Relaxed crystal structures

LuBO3 (R-3c), relaxed in PBE:
{"group": "R-3c", "cell": {"a": 4.952, "c": 16.363}, "sites": [["Lu", "6b", 0, 0, 0], ["B", "6a", 0, 0, 0.25], ["O", "18e", 0.2802, 0, 0.25]]}

LaGaO3 (R-3c), relaxed in PBE:
{"group": "R-3c", "cell": {"a": 5.595, "c": 13.461}, "sites": [["Ga", "6b", 0, 0, 0], ["La", "6a", 0, 0, 0.25], ["O", "18e", 0.4312, 0, 0.25]]}

EuHfO3 (R-3c), relaxed in PBE:
{"group": "R-3c", "cell": {"a": 5.827, "c": 14.146}, "sites": [["Hf", "6b", 0, 0, 0], ["Eu", "6a", 0, 0, 0.25], ["O", "18e", 0.4263, 0, 0.25]]}

LaLuO3 (R-3c), relaxed in PBE:
{"group": "R-3c", "cell": {"a": 5.995, "c": 14.533}, "sites": [["Lu", "6b", 0, 0, 0], ["La", "6a", 0, 0, 0.25], ["O", "18e", 0.388, 0, 0.25]]}

SmAlO3 (R-3c), relaxed in PBE:
{"group": "R-3c", "cell": {"a": 5.355, "c": 12.895}, "sites": [["Al", "6b", 0, 0, 0], ["Sm", "6a", 0, 0, 0.25], ["O", "18e", 0.4374, 0, 0.25]]}

LuAlO3 (R-3c), relaxed in PBE:
{"group": "R-3c", "cell": {"a": 5.276, "c": 12.668}, "sites": [["Al", "6b", 0, 0, 0], ["Lu", "6a", 0, 0, 0.25], ["O", "18e", 0.4152, 0, 0.25]]}

BeHfO3 (R-3c), relaxed in PBE:
{"group": "R-3c", "cell": {"a": 4.96, "c": 15.05}, "sites": [["Hf", "6b", 0, 0, 0], ["Be", "6a", 0, 0, 0.25], ["O", "18e", 0.3154, 0, 0.25]]}

SrHfO3 (R-3c), relaxed in PBE:
{"group": "R-3c", "cell": {"a": 5.84, "c": 14.229}, "sites": [["Hf", "6b", 0, 0, 0], ["Sr", "6a", 0, 0, 0.25], ["O", "18e", 0.4354, 0, 0.25]]}
